Relaxed structures from a DFT study of gaseous W(CO)2(NH3); name: amminedicarbonyltungsten

They can include metastable forms and fragments. An ion may have rearranged or come apart. Learned potentials proposed many of the starting structures.

The neutral form of W(CO)2(NH3) (2 C, 3 H, 1 N, 2 O and 1 W atoms, triplet), relaxed in ωB97X-D3(BJ):
9
pbc="F F F"
W -0.397 -0.087 -0.04
C -2.126 0.106 -0.918
O -3.145 0.236 -1.453
C -0.175 1.124 -1.493
O -0.046 1.866 -2.383
N 1.263 -0.738 1.401
H 2.018 -1.19 0.892
H 1.658 0.071 1.875
H 0.95 -1.388 2.119

The cation of W(CO)2(NH3) (2 C, 3 H, 1 N, 2 O and 1 W atoms, charge +1, quartet), relaxed in ωB97X-D3(BJ):
9
pbc="F F F"
W 0.388 -0.203 0.436
C 0.443 -0.904 -1.404
O 0.477 -1.31 -2.467
C 1.92 -1.497 0.784
O 2.773 -2.217 0.975
N -1.278 1.335 0.439
H -1.097 2.071 -0.244
H -2.164 0.914 0.159
H -1.461 1.811 1.323

The anion of W(CO)2(NH3) (2 C, 3 H, 1 N, 2 O and 1 W atoms, charge -1, doublet), relaxed in ωB97X-D3(BJ):
9
pbc="F F F"
W -1.091 -0.718 0.246
C 0.316 -1.704 -0.507
O 1.227 -2.3 -0.992
C 0.073 -0.577 1.711
O 0.832 -0.463 2.622
N -0.436 1.217 -0.666
H 0.571 1.236 -0.562
H -0.663 1.281 -1.654
H -0.828 2.027 -0.198
